Relaxed crystal structures

KFe2OF5 (P4/mmm), relaxed in r2SCAN+U:
{"group": "P4/mmm", "cell": {"a": 4.008, "c": 7.565}, "sites": [["K", "1c", 0.5, 0.5, 0], ["Fe", "2g", 0, 0, 0.2445], ["O", "1a", 0, 0, 0], ["F", "1b", 0, 0, 0.5], ["F", "4i", 0, 0.5, 0.251]]}

NeFeF3 (Pm-3m), relaxed in r2SCAN+U:
{"group": "Pm-3m", "cell": {"a": 3.88}, "sites": [["Ne", "1b", 0.5, 0.5, 0.5], ["Fe", "1a", 0, 0, 0], ["F", "3d", 0.5, 0, 0]]}

HeFeF3 (Pm-3m), relaxed in r2SCAN+U:
{"group": "Pm-3m", "cell": {"a": 3.864}, "sites": [["He", "1b", 0.5, 0.5, 0.5], ["Fe", "1a", 0, 0, 0], ["F", "3d", 0.5, 0, 0]]}

He2CoFeF6 (P2/m), relaxed in r2SCAN+U:
{"group": "P2/m", "cell": {"a": 3.836, "b": 3.849, "c": 7.657, "beta": 90.87}, "sites": [["He", "2m", 0.4969, 0, 0.2497], ["Co", "1b", 0, 0.5, 0], ["Fe", "1f", 0, 0.5, 0.5], ["F", "1a", 0, 0, 0], ["F", "1c", 0, 0, 0.5], ["F", "1e", 0.5, 0.5, 0], ["F", "1h", 0.5, 0.5, 0.5], ["F", "2n", 0.0082, 0.5, 0.7526]]}

He2NiFeF6 (P4/mmm), relaxed in r2SCAN+U:
{"group": "P4/mmm", "cell": {"a": 3.816, "c": 7.56}, "sites": [["He", "2h", 0.5, 0.5, 0.2507], ["Fe", "1a", 0, 0, 0], ["Ni", "1b", 0, 0, 0.5], ["F", "2f", 0, 0.5, 0], ["F", "2e", 0, 0.5, 0.5], ["F", "2g", 0, 0, 0.2513]]}
